Relaxed point defects in NaSb3O8 (P21/c)

Each is one defect in a periodic cell, named by the atoms that it adds and removes. Nearby atoms may have rearranged, and its site needn't be the most stable one. Unless it was free, the lattice is the bulk crystal's, which may come from another functional.

Sb in place of one O atom (Na8O63Sb25, charge +5), loosely relaxed in r2SCAN:
96
Lattice="5.686 -9.6187 -0.0478 -5.686 -9.6187 0.0478 -4.4239 0 -10.3965" pbc="T T T"
Sb -1.603 -11.951 -10.358
Na -4.381 -14.345 -10.311
Sb -1.645 -7.163 -10.316
O -3.291 -17.496 -9.691
O -3.273 -3.147 -9.719
O -3.274 -12.613 -9.582
O -6.294 -8.666 -9.595
O -0.648 -8.654 -9.569
O -6.356 -3.892 -9.599
O -6.297 -13.478 -9.533
O -3.295 -7.871 -9.525
O -1.735 -15.808 -8.649
O -7.433 -11.048 -8.572
O -1.683 -10.996 -8.526
O 1.034 -10.517 -8.545
O -1.697 -6.167 -8.509
O -4.702 -5.804 -8.464
O -4.542 -15.186 -8.279
O -4.56 -10.379 -8.323
Sb -3.532 -2.376 -7.967
Sb -3.457 -16.713 -7.915
Sb -0.516 -14.348 -7.939
Sb -6.25 -9.598 -7.908
Sb -6.174 -14.253 -7.762
Sb -3.426 -11.891 -7.788
Sb -0.47 -9.494 -7.839
Sb -3.449 -7.094 -7.74
O 0.749 -8.082 -7.251
O -5.011 -3.377 -7.219
O -5.013 -12.801 -7.146
O -7.748 -8.454 -7.125
O -2.218 -3.713 -7.07
O -2.193 -13.486 -7.047
O -2.284 -8.61 -6.997
O -5.179 -8.054 -7.006
O -3.486 -1.517 -6.219
O -3.33 -6.133 -6.076
O -2.928 -16.068 -6.018
O -0.579 -15.17 -6.044
O -3.104 -11.226 -6.012
O -0.531 -10.176 -6.004
O -0.604 -5.344 -5.958
O -6.373 -10.179 -5.902
Sb -6.669 -7.544 -5.634
Na 0.45 -12.047 -5.318
Sb -2.287 -4.688 -5.258
Sb -2.254 -14.309 -5.208
Sb -2.228 -9.683 -5.206
Na 0.693 -7.391 -5.223
Na -4.981 -11.985 -5.116
Sb -2.242 -1.024 -4.939
O -3.913 -13.825 -4.386
O -3.99 -9.229 -4.445
O 2.271 -9.124 -4.427
O -1.429 -8.058 -4.384
O -3.894 -4.029 -4.369
O -1.462 -2.926 -4.445
O -1.209 -12.976 -4.32
Na -3.678 -7.186 -4.272
O -2.254 -15.513 -3.388
O -2.219 -10.625 -3.353
O -2.247 -5.677 -3.399
O 0.43 -15.806 -3.283
O 0.602 -11.111 -3.264
O 0.582 -6.427 -3.281
O -5.155 -11.253 -3.086
O 3.551 -10.632 -3.044
Sb 1.702 -14.395 -2.589
Sb -0.996 -12.066 -2.593
Sb -3.985 -9.794 -2.56
Sb 1.74 -9.649 -2.557
Sb -1.029 -7.285 -2.639
Sb 1.712 -4.98 -2.616
Sb -0.991 -16.728 -2.351
Sb -0.989 -2.558 -2.399
O -5.66 -8.736 -2.166
O 0.027 -4.13 -2.107
O 0.119 -8.742 -2.04
O 0.14 -13.481 -1.925
O -2.801 -13.048 -1.86
O -2.867 -8.187 -1.925
O 2.918 -12.989 -1.814
O 2.952 -8.117 -1.824
O 1.773 -15.393 -0.929
O -1.244 -6.551 -0.856
O -1.23 -11.327 -0.802
O -3.861 -10.527 -0.785
O 1.881 -10.466 -0.81
O 1.832 -5.736 -0.84
O -1.198 -16.059 -0.584
O -1.133 -1.789 -0.634
Na 5.599 -9.55 -0.126
Sb -2.892 -7.227 -0.055
Sb -2.87 -12.07 -0.043
Na -0.01 -9.601 -0.005
Na -0.055 -4.879 -0.032

Sb in place of one O atom (Na8O63Sb25, charge +2, atomic moments summing to 0.8 μB), loosely relaxed in r2SCAN:
96
Lattice="5.686 -9.6187 -0.0478 -5.686 -9.6187 0.0478 -4.4239 0 -10.3965" pbc="T T T"
Na -4.431 -14.447 -10.37
Sb -1.565 -12.01 -10.37
Na -4.417 -9.618 -10.384
O -3.204 -17.556 -9.584
O -6.244 -8.667 -9.647
O -3.225 -3.194 -9.579
O -6.216 -13.423 -9.491
O -3.144 -12.818 -9.538
O -0.531 -8.579 -9.5
O -3.209 -7.919 -9.522
O -6.159 -3.768 -9.489
O -1.714 -15.705 -8.699
O -7.459 -11.003 -8.605
O -1.699 -10.956 -8.579
O -1.687 -6.113 -8.611
O 0.997 -10.652 -8.528
O -4.602 -10.634 -8.526
O -4.662 -15.406 -8.43
O -4.633 -5.79 -8.443
Sb -6.156 -9.644 -8.005
Sb -3.355 -16.69 -7.83
Sb -6.115 -14.303 -7.767
Sb -3.361 -11.958 -7.811
Sb -0.408 -9.506 -7.816
Sb -3.293 -7.034 -7.783
Sb -6.125 -4.72 -7.817
Sb -3.448 -2.364 -7.823
O 0.985 -8.282 -7.159
O -4.855 -8.158 -7.234
O -4.844 -12.992 -7.098
O -7.508 -8.29 -7.112
O -4.876 -3.436 -7.058
O -2.089 -13.425 -7
O -2.111 -8.545 -6.977
O -2.123 -3.73 -7.023
O -0.649 -15.289 -6.089
O -3.185 -11.123 -6.087
O -6.113 -10.094 -6.141
O -3.276 -1.464 -6.104
O -3.247 -15.881 -6.05
O -0.549 -10.297 -6.021
O -3.302 -6.172 -6.037
O -0.633 -5.507 -6.042
Sb -6.013 -7.827 -5.63
Na 0.553 -7.273 -5.258
Sb -2.284 -14.401 -5.2
Na 0.596 -12.021 -5.192
Na -5.077 -11.914 -5.196
Sb -2.206 -9.704 -5.208
Sb -2.209 -4.706 -5.199
Sb 3.271 -9.758 -5.054
O -3.975 -9.163 -4.469
O -3.894 -13.68 -4.362
O -1.197 -3.284 -4.359
O -1.188 -13.048 -4.335
O -1.407 -8.132 -4.324
O -3.831 -4.042 -4.334
O 1.639 -8.966 -4.245
Na -3.554 -7.184 -4.142
O -2.369 -15.462 -3.424
O -2.363 -10.722 -3.395
O 0.438 -15.79 -3.307
O 3.187 -10.799 -3.291
O 0.431 -6.291 -3.311
O -2.243 -5.732 -3.338
O 0.333 -11.073 -3.232
O -5.385 -11.023 -3.223
Sb -1.046 -16.893 -2.552
Sb 1.67 -14.431 -2.582
Sb -1.105 -12.163 -2.584
Sb -4.021 -9.817 -2.564
Sb -1.037 -7.297 -2.577
Sb 1.648 -4.929 -2.644
Sb -1.1 -2.533 -2.56
Sb 1.578 -9.758 -2.491
O 0.171 -3.868 -1.958
O 0.16 -13.455 -1.896
O 0.096 -8.672 -1.882
O -5.416 -8.629 -1.921
O -2.801 -8.24 -1.89
O -2.776 -13.119 -1.799
O 2.868 -8.332 -1.732
O -2.745 -3.476 -1.718
O 1.745 -15.433 -0.923
O 1.774 -5.818 -0.913
O -1.25 -16.117 -0.791
O -1.298 -11.32 -0.822
O -3.941 -10.666 -0.839
O 1.722 -10.67 -0.803
O -1.271 -6.487 -0.82
O -1.246 -1.674 -0.805
Na 5.648 -9.6 -0.053
Sb -2.89 -12.092 -0.001
Sb -2.895 -7.214 -0.035
Sb 2.804 -7.229 -0.029
Na -0.021 -4.852 -0.013

Sb in place of one O atom (Na8O63Sb25, charge +4, atomic moments summing to 0.8 μB), loosely relaxed in r2SCAN:
96
Lattice="5.686 -9.6187 -0.0478 -5.686 -9.6187 0.0478 -4.4239 0 -10.3965" pbc="T T T"
Na -4.412 -14.409 -10.356
Sb -1.619 -11.978 -10.364
Sb -1.643 -7.169 -10.365
O -3.28 -17.488 -9.684
O -3.259 -3.153 -9.705
O -3.278 -12.663 -9.571
O -6.298 -8.66 -9.588
O -0.65 -8.653 -9.565
O -6.345 -3.891 -9.588
O -6.285 -13.489 -9.536
O -3.295 -7.857 -9.534
O -1.728 -15.806 -8.636
O -7.423 -11.054 -8.556
O -1.696 -11.003 -8.537
O 1.03 -10.527 -8.534
O -1.692 -6.166 -8.526
O -4.695 -5.784 -8.445
O -4.551 -15.203 -8.3
O -4.572 -10.394 -8.33
Sb -3.527 -2.379 -7.96
Sb -3.454 -16.715 -7.911
Sb -0.522 -14.341 -7.925
Sb -6.25 -9.591 -7.9
Sb -6.173 -14.266 -7.765
Sb -3.431 -11.903 -7.793
Sb -0.478 -9.495 -7.845
Sb -3.437 -7.087 -7.751
O 0.754 -8.092 -7.249
O -5.013 -3.368 -7.214
O -5.017 -12.811 -7.143
O -7.754 -8.455 -7.127
O -2.215 -3.72 -7.069
O -2.206 -13.478 -7.042
O -2.279 -8.61 -7.002
O -5.164 -8.051 -7.022
O -3.479 -1.516 -6.216
O -3.317 -6.142 -6.071
O -2.942 -16.054 -6.025
O -0.596 -15.135 -6.031
O -3.112 -11.211 -6.025
O -0.537 -10.184 -6.011
O -0.603 -5.355 -5.962
O -6.382 -10.179 -5.897
Sb -6.662 -7.513 -5.638
Na 0.454 -12.048 -5.318
Sb -2.278 -4.688 -5.253
Sb -2.297 -14.281 -5.185
Sb -2.228 -9.68 -5.206
Na 0.704 -7.404 -5.215
Na -4.998 -11.929 -5.129
Sb -2.249 -1.015 -4.926
O -3.973 -13.759 -4.409
O -3.981 -9.239 -4.434
O 2.248 -9.137 -4.417
O -1.422 -8.058 -4.392
O -3.872 -4.003 -4.373
O -1.453 -2.913 -4.446
O -1.229 -12.933 -4.335
Na -3.66 -7.198 -4.256
O -2.301 -15.383 -3.422
O -2.231 -5.671 -3.406
O 0.479 -15.789 -3.273
O 0.594 -11.114 -3.279
O -2.207 -10.619 -3.348
O 0.579 -6.423 -3.281
O -5.132 -11.271 -3.072
O 3.558 -10.619 -3.034
Sb 1.698 -14.403 -2.596
Sb -0.997 -12.068 -2.589
Sb -1.028 -7.281 -2.636
Sb 1.706 -4.952 -2.638
Sb -1.006 -16.849 -2.488
Sb -3.957 -9.808 -2.537
Sb 1.707 -9.66 -2.537
Sb -0.983 -2.547 -2.395
O 0.066 -8.771 -2.052
O 0.018 -4.126 -2.095
O -5.516 -8.76 -2.038
O 0.158 -13.458 -1.922
O -2.801 -13.023 -1.858
O -2.825 -8.185 -1.921
O 2.927 -12.995 -1.822
O 2.823 -8.17 -1.775
O 1.814 -15.362 -0.91
O 1.836 -5.709 -0.855
O -1.209 -11.332 -0.793
O -3.827 -10.541 -0.758
O 1.827 -10.53 -0.809
O -1.228 -6.544 -0.847
O -1.211 -16.131 -0.7
O -1.149 -1.783 -0.627
Na 5.621 -9.558 -0.092
Sb -2.885 -7.217 -0.061
Sb -2.851 -12.077 -0.035
Na -0.022 -9.585 0
Na -0.049 -4.876 -0.022

Sb in place of one Na atom (Na7O64Sb25, charge +4), loosely relaxed in r2SCAN:
96
Lattice="5.686 -9.6187 -0.0478 -5.686 -9.6187 0.0478 -4.4239 0 -10.3965" pbc="T T T"
Na -4.391 -14.424 -10.374
Sb -1.608 -12.01 -10.403
Sb -7.23 -12.091 -10.331
O -0.381 -8.724 -9.675
O -3.278 -17.717 -9.645
O -3.216 -12.695 -9.567
O -3.102 -7.99 -9.562
O -3.215 -3.101 -9.601
O -6.211 -13.494 -9.489
O -6.277 -8.667 -9.523
O -6.243 -3.819 -9.541
O -1.75 -15.855 -8.661
O 1.145 -10.502 -8.674
O -7.365 -10.979 -8.571
O -1.641 -10.944 -8.607
O -1.645 -6.198 -8.625
O -4.615 -15.463 -8.473
O -4.644 -10.599 -8.46
O -4.646 -5.771 -8.476
Sb -6.07 -14.37 -7.753
Sb -0.422 -14.297 -7.842
Sb -3.388 -11.918 -7.781
Sb -6.092 -9.509 -7.774
Sb -0.464 -9.523 -7.772
Sb -3.363 -7.097 -7.805
Sb -3.274 -2.368 -7.775
Sb -3.356 -16.738 -7.75
O 0.838 -8.224 -7.193
O -4.884 -3.263 -7.199
O -4.832 -13.025 -7.106
O -4.83 -8.18 -7.14
O -2.107 -13.358 -7.043
O -7.792 -8.551 -6.975
O -2.084 -8.557 -7.027
O -2.09 -3.794 -7.008
O -0.604 -15.113 -6.075
O -3.25 -11.023 -6.064
O -3.257 -6.227 -6.077
O -3.304 -1.355 -6.136
O -3.25 -15.841 -6.044
O -0.578 -10.354 -6.03
O -6.296 -10.331 -6.004
O -0.588 -5.566 -6.039
Sb -2.227 -14.384 -5.226
Na -5.064 -12.004 -5.184
Na 0.656 -12.05 -5.211
Sb -7.896 -9.619 -5.153
Sb -2.211 -9.619 -5.201
Na -5.079 -7.191 -5.193
Na 0.642 -7.236 -5.22
Sb -2.195 -4.854 -5.177
O -3.834 -13.673 -4.364
O -3.844 -8.884 -4.373
O 1.875 -8.909 -4.399
O -1.171 -3.398 -4.358
O -1.118 -17.883 -4.266
O -1.165 -13.012 -4.326
O -1.171 -8.216 -4.339
O -3.818 -4.125 -4.329
O -2.331 -15.445 -3.395
O -2.337 -10.682 -3.376
O 3.371 -10.687 -3.429
O -2.314 -5.882 -3.36
O 0.409 -11.06 -3.263
O 0.412 -6.214 -3.297
O 0.463 -15.975 -3.205
O -5.259 -11.015 -3.21
Sb -1.065 -2.501 -2.653
Sb -1.147 -16.87 -2.627
Sb -1.058 -12.142 -2.598
Sb -3.957 -9.716 -2.631
Sb 1.671 -9.73 -2.629
Sb -1.033 -7.322 -2.622
Sb -3.999 -4.942 -2.563
Sb 1.649 -4.869 -2.65
O 0.225 -13.467 -1.928
O 0.223 -8.64 -1.943
O 0.195 -3.775 -1.93
O -2.775 -13.04 -1.779
O -2.78 -8.295 -1.796
O 2.944 -8.26 -1.833
O -5.565 -8.737 -1.729
O -2.671 -3.385 -1.743
O 1.822 -15.42 -0.863
O 1.857 -10.57 -0.88
O 1.792 -5.744 -0.913
O -1.204 -16.138 -0.802
O -1.318 -11.247 -0.842
O -1.204 -6.543 -0.836
O -1.141 -1.522 -0.758
O -4.04 -10.514 -0.728
Sb 2.81 -7.148 -0.073
Sb -5.685 -9.619 0.045
Na 0.002 -9.619 -0.003
Sb -2.812 -7.228 -0.002
Na -0.029 -4.814 -0.031

Sb in place of one Na atom (Na7O64Sb25, charge +2), loosely relaxed in r2SCAN:
96
Lattice="5.686 -9.6187 -0.0478 -5.686 -9.6187 0.0478 -4.4239 0 -10.3965" pbc="T T T"
Na -4.414 -14.438 -10.391
Sb -7.232 -12.064 -10.353
Sb -1.618 -12.035 -10.418
O -3.224 -17.623 -9.599
O -3.225 -12.728 -9.57
O -0.473 -8.675 -9.601
O -3.156 -7.966 -9.56
O -3.213 -3.087 -9.595
O -6.223 -13.477 -9.496
O -6.252 -8.648 -9.513
O -6.234 -3.814 -9.524
O -1.714 -15.8 -8.631
O -7.377 -10.965 -8.57
O -1.679 -10.957 -8.607
O 1.087 -10.554 -8.56
O -1.67 -6.178 -8.612
O -4.626 -15.44 -8.466
O -4.649 -10.605 -8.462
O -4.645 -5.777 -8.469
Sb -3.354 -16.725 -7.756
Sb -6.086 -14.357 -7.761
Sb -0.428 -14.311 -7.834
Sb -3.383 -11.92 -7.789
Sb -6.101 -9.514 -7.774
Sb -0.469 -9.521 -7.761
Sb -3.373 -7.101 -7.801
Sb -3.311 -2.352 -7.77
O 0.844 -8.21 -7.186
O -4.872 -3.322 -7.157
O -4.839 -13.016 -7.109
O -4.835 -8.187 -7.129
O -2.11 -13.359 -7.029
O -2.097 -8.553 -7.005
O -7.785 -8.548 -6.965
O -2.095 -3.78 -7.01
O -0.61 -15.129 -6.062
O -3.253 -11.023 -6.07
O -3.263 -6.223 -6.074
O -3.282 -1.38 -6.099
O -3.261 -15.829 -6.044
O -0.586 -10.355 -6.014
O -6.291 -10.341 -6.004
O -0.593 -5.56 -6.043
Sb -2.221 -14.392 -5.217
Na -5.057 -12.007 -5.182
Na 0.654 -12.045 -5.21
Sb -7.897 -9.619 -5.154
Sb -2.21 -9.619 -5.201
Na -5.076 -7.194 -5.194
Na 0.636 -7.232 -5.223
Sb -2.2 -4.847 -5.186
O -3.828 -13.679 -4.36
O -3.835 -8.884 -4.39
O 1.869 -8.899 -4.399
O -1.16 -3.41 -4.359
O -1.14 -17.859 -4.304
O -1.159 -13.016 -4.329
O -1.167 -8.215 -4.333
O -3.812 -4.11 -4.341
O -2.327 -15.459 -3.393
O -2.323 -10.686 -3.398
O 3.364 -10.691 -3.439
O -2.31 -5.88 -3.375
O 0.415 -11.053 -3.274
O 0.419 -6.223 -3.295
O 0.451 -15.917 -3.247
O -5.264 -11.028 -3.216
Sb -1.11 -16.887 -2.632
Sb -1.048 -12.138 -2.602
Sb -3.951 -9.717 -2.643
Sb 1.68 -9.725 -2.629
Sb -1.037 -7.318 -2.614
Sb -3.993 -4.928 -2.57
Sb 1.665 -4.881 -2.642
Sb -1.068 -2.514 -2.647
O 0.224 -13.462 -1.934
O 0.227 -8.634 -1.941
O 0.205 -3.799 -1.938
O -2.751 -13.06 -1.79
O -5.508 -8.685 -1.843
O -2.742 -8.282 -1.797
O 2.956 -8.274 -1.833
O -2.707 -3.439 -1.772
O 1.813 -15.425 -0.879
O 1.832 -10.591 -0.89
O 1.802 -5.762 -0.907
O -1.208 -16.15 -0.81
O -1.264 -11.272 -0.844
O -3.946 -10.563 -0.803
O -1.196 -6.51 -0.833
O -1.196 -1.615 -0.804
Sb 2.812 -7.174 -0.05
Sb -5.685 -9.62 0.044
Na 0.002 -9.619 -0.003
Sb -2.802 -7.203 0.014
Na -0.006 -4.799 -0.013

Sb in place of one Na atom (Na7O64Sb25, charge +3, atomic moments summing to 0.9 μB), loosely relaxed in r2SCAN:
96
Lattice="5.686 -9.6187 -0.0478 -5.686 -9.6187 0.0478 -4.4239 0 -10.3965" pbc="T T T"
Na -4.403 -14.429 -10.384
Sb -1.612 -12.02 -10.408
Sb -7.233 -12.078 -10.34
O -3.256 -17.681 -9.626
O -3.221 -12.711 -9.569
O -0.418 -8.703 -9.646
O -3.124 -7.982 -9.559
O -3.214 -3.1 -9.597
O -6.216 -13.485 -9.492
O -6.265 -8.658 -9.518
O -6.239 -3.818 -9.535
O -1.734 -15.83 -8.648
O -7.371 -10.973 -8.569
O -1.66 -10.95 -8.606
O 1.121 -10.524 -8.629
O -1.657 -6.19 -8.619
O -4.621 -15.454 -8.472
O -4.647 -10.603 -8.462
O -4.645 -5.775 -8.472
Sb -3.355 -16.734 -7.755
Sb -6.077 -14.365 -7.757
Sb -0.426 -14.305 -7.839
Sb -3.386 -11.919 -7.786
Sb -6.097 -9.513 -7.773
Sb -0.466 -9.524 -7.768
Sb -3.367 -7.1 -7.802
Sb -3.292 -2.361 -7.774
O 0.841 -8.219 -7.189
O -4.882 -3.288 -7.182
O -4.835 -13.022 -7.106
O -4.832 -8.185 -7.134
O -2.109 -13.358 -7.037
O -2.088 -8.555 -7.017
O -7.787 -8.549 -6.969
O -2.092 -3.787 -7.009
O -0.607 -15.121 -6.07
O -3.253 -11.023 -6.067
O -3.258 -6.226 -6.075
O -3.297 -1.364 -6.121
O -3.257 -15.834 -6.047
O -0.583 -10.356 -6.023
O -6.294 -10.337 -6.004
O -0.589 -5.563 -6.041
Sb -2.225 -14.389 -5.223
Na -5.06 -12.005 -5.182
Na 0.655 -12.048 -5.211
Sb -7.896 -9.619 -5.154
Sb -2.211 -9.619 -5.201
Na -5.077 -7.191 -5.193
Na 0.638 -7.234 -5.222
Sb -2.196 -4.85 -5.181
O -3.831 -13.675 -4.362
O -3.839 -8.882 -4.38
O 1.873 -8.901 -4.399
O -1.165 -3.404 -4.357
O -1.125 -17.875 -4.282
O -1.164 -13.014 -4.329
O -1.168 -8.216 -4.335
O -3.814 -4.118 -4.335
O -2.329 -15.451 -3.395
O -2.333 -10.684 -3.386
O 3.367 -10.689 -3.434
O -2.312 -5.88 -3.367
O 0.411 -11.054 -3.27
O 0.415 -6.217 -3.297
O 0.461 -15.951 -3.222
O -5.262 -11.019 -3.214
Sb -1.13 -16.878 -2.629
Sb -1.053 -12.139 -2.601
Sb -3.955 -9.715 -2.635
Sb 1.676 -9.726 -2.63
Sb -1.034 -7.319 -2.618
Sb -3.995 -4.934 -2.565
Sb 1.657 -4.874 -2.646
Sb -1.066 -2.505 -2.648
O 0.224 -13.463 -1.933
O 0.226 -8.635 -1.941
O 0.2 -3.785 -1.932
O -2.764 -13.049 -1.784
O -5.542 -8.715 -1.773
O -2.761 -8.289 -1.797
O 2.95 -8.266 -1.834
O -2.687 -3.408 -1.755
O 1.818 -15.421 -0.869
O 1.845 -10.58 -0.886
O 1.796 -5.754 -0.911
O -1.207 -16.139 -0.807
O -1.296 -11.257 -0.844
O -4.003 -10.535 -0.757
O -1.2 -6.528 -0.834
O -1.164 -1.558 -0.777
Sb 2.813 -7.161 -0.063
Sb -5.685 -9.619 0.045
Na 0.002 -9.619 -0.003
Sb -2.809 -7.219 0.005
Na -0.018 -4.81 -0.022

One Na vacancy (Na15O128Sb48, charge -1), relaxed in r2SCAN:
191
Lattice="1.2621 -9.6187 -10.4444 -1.2621 -9.6187 10.4444 -10.1099 0 -10.3487" pbc="T T T"
O -9.043 -10.592 -18.91
O -7.676 -11.027 -16.473
Sb -6.638 -9.619 -15.603
Na -9.471 -7.209 -15.576
O -8.255 -13.711 -14.747
O -8.252 -8.907 -14.749
O -5.6 -8.21 -14.725
O -6.747 -10.685 -13.785
O -6.747 -5.883 -13.786
O -4.01 -11.043 -13.671
O -9.696 -15.855 -13.623
O -9.693 -11.046 -13.636
O -9.691 -6.244 -13.628
Sb -8.424 -14.535 -12.97
Sb -5.48 -12.124 -12.996
Sb -8.421 -9.725 -12.973
Sb -2.733 -9.719 -13.012
Sb -5.482 -7.324 -12.998
Sb -8.419 -4.916 -12.968
O -4.218 -8.648 -12.339
O -7.158 -13.084 -12.183
O -7.158 -8.285 -12.18
O -2.629 -10.612 -11.292
O -8.305 -15.413 -11.244
O -5.653 -11.305 -11.217
O -8.31 -10.613 -11.244
O -5.653 -6.506 -11.218
O -8.31 -5.816 -11.244
Sb -7.268 -12.021 -10.371
Sb -1.557 -12.004 -10.417
Na -4.424 -9.615 -10.387
Sb -7.267 -7.217 -10.367
Na -4.424 -4.809 -10.396
Sb -7.273 -2.403 -10.373
O -3.185 -12.729 -9.581
O -0.533 -8.608 -9.583
O -3.207 -7.91 -9.575
O -8.897 -17.547 -9.531
O -6.223 -13.426 -9.503
O -8.884 -12.729 -9.523
O -6.231 -8.626 -9.49
O -8.883 -7.929 -9.519
O -6.216 -3.815 -9.504
O -8.858 -3.16 -9.511
O -7.37 -15.76 -8.563
O -7.379 -10.953 -8.556
O -1.688 -10.953 -8.619
O -7.378 -6.149 -8.558
O -1.698 -6.131 -8.607
O -7.358 -1.358 -8.552
O -4.632 -15.402 -8.453
O -10.324 -15.387 -8.404
O -10.325 -10.591 -8.403
O -4.647 -10.594 -8.444
O -10.328 -5.794 -8.401
O -4.643 -5.782 -8.444
Sb -0.379 -9.51 -7.892
Sb -9.057 -16.732 -7.768
Sb -6.111 -14.326 -7.78
Sb -3.362 -11.919 -7.803
Sb -6.117 -9.512 -7.756
Sb -3.364 -7.107 -7.793
Sb -6.116 -4.694 -7.775
Sb -9.069 -2.28 -7.773
Sb -9.053 -11.914 -7.741
Sb -9.052 -7.111 -7.74
O 0.85 -8.18 -7.167
O -4.838 -13 -7.124
O -4.841 -8.188 -7.113
O -4.837 -3.375 -7.114
O -7.783 -18.172 -6.961
O -7.787 -13.358 -6.962
O -2.104 -13.367 -7.009
O -2.094 -8.546 -7.031
O -7.793 -3.738 -6.959
O -7.797 -8.554 -6.945
O -3.252 -15.845 -6.069
O -3.246 -11.031 -6.076
O -0.583 -10.32 -6.088
O -3.249 -6.217 -6.063
O -8.93 -15.841 -6.034
O -6.276 -15.136 -5.997
O -8.946 -11.03 -6.012
O -6.295 -10.329 -5.979
O -8.939 -6.22 -6.014
O -6.285 -5.515 -5.996
O -0.593 -5.512 -6.041
O -6.277 -0.709 -5.995
Na -5.06 -16.839 -5.18
Sb -7.899 -14.433 -5.155
Sb -2.209 -14.439 -5.194
Na -5.05 -12.024 -5.176
Na 0.627 -12.018 -5.237
Sb -2.193 -9.611 -5.233
Na -5.06 -7.213 -5.172
Sb -7.901 -4.799 -5.154
Sb -2.211 -4.804 -5.193
Na -5.05 -2.398 -5.168
Sb -7.916 -9.626 -5.116
Na -10.737 -7.219 -5.112
O -3.833 -18.528 -4.353
O -3.825 -13.723 -4.352
O -3.814 -8.908 -4.37
O -3.833 -4.101 -4.351
O -9.516 -13.725 -4.308
O -6.86 -13.02 -4.285
O -1.171 -13.017 -4.335
O -9.526 -8.917 -4.26
O -6.863 -8.207 -4.272
O -1.163 -8.207 -4.336
O -6.858 -3.392 -4.279
O -1.179 -3.397 -4.314
O -2.317 -15.5 -3.389
O -2.312 -10.683 -3.403
O -2.323 -5.88 -3.387
O -2.329 -1.066 -3.388
O -8.017 -10.692 -3.318
O -8.006 -5.87 -3.339
O -5.273 -15.863 -3.234
O -10.965 -11.052 -3.183
O -5.269 -11.048 -3.236
O -5.272 -6.237 -3.224
Sb -1.041 -16.957 -2.574
Sb -3.993 -14.544 -2.573
Sb -6.746 -12.131 -2.555
Sb -1.057 -12.126 -2.609
Sb -3.993 -9.725 -2.592
Sb -1.057 -7.323 -2.607
Sb -3.999 -4.911 -2.569
Sb -1.053 -2.504 -2.58
Sb -9.731 -9.726 -2.457
Sb -6.747 -7.318 -2.545
O -5.466 -13.455 -1.904
O 0.218 -13.443 -1.947
O -5.462 -8.643 -1.904
O 0.215 -8.646 -1.946
O -5.477 -3.835 -1.896
O 0.218 -3.846 -1.944
O -2.752 -17.88 -1.797
O -2.731 -13.088 -1.79
O -2.731 -8.284 -1.792
O -2.739 -3.478 -1.785
O -8.41 -13.107 -1.741
O -8.421 -8.285 -1.729
O -3.879 -10.611 -0.859
O -1.253 -16.078 -0.837
O -3.894 -15.423 -0.844
O -6.904 -11.326 -0.773
O -1.227 -11.308 -0.829
O -9.58 -10.634 -0.768
O -6.926 -6.508 -0.767
O -1.226 -6.508 -0.826
O -3.887 -5.812 -0.846
O -1.213 -1.69 -0.817
Sb -2.837 -16.835 0.024
Na 0 -14.421 -0.003
Sb -2.843 -12.02 0.019
Na -5.687 -9.623 0.039
Na 0 -9.618 0
Sb -2.842 -7.217 0.023
Na -5.686 -4.809 0.048
Na -0.001 -4.815 0.003
Sb -8.553 -7.234 0.069
O -1.8 -13.421 0.896
O -4.457 -12.731 0.87
O -7.482 -8.625 0.943
O -1.8 -8.624 0.896
O -4.457 -7.932 0.869
O -1.805 -3.824 0.896
O -2.952 -10.951 1.831
O -2.952 -6.153 1.834
O -5.892 -10.589 1.99
Sb -1.69 -14.321 2.62
Sb -4.628 -11.913 2.65
Sb -1.689 -9.512 2.625
Sb -4.63 -7.113 2.648
Sb -1.686 -4.702 2.622
Sb -7.377 -9.518 2.663
O -0.42 -12.992 3.28
O -6.101 -8.193 3.323
O -0.417 -8.191 3.287
O -0.414 -3.382 3.274
O -3.363 -13.354 3.438
O -3.363 -8.552 3.437
O -4.51 -11.027 4.377
O -1.858 -10.331 4.401
O -1.855 -5.526 4.399
Na -0.639 -12.028 5.228
Sb -3.472 -9.618 5.255
O -2.434 -8.211 6.126
O -1.065 -8.642 8.564
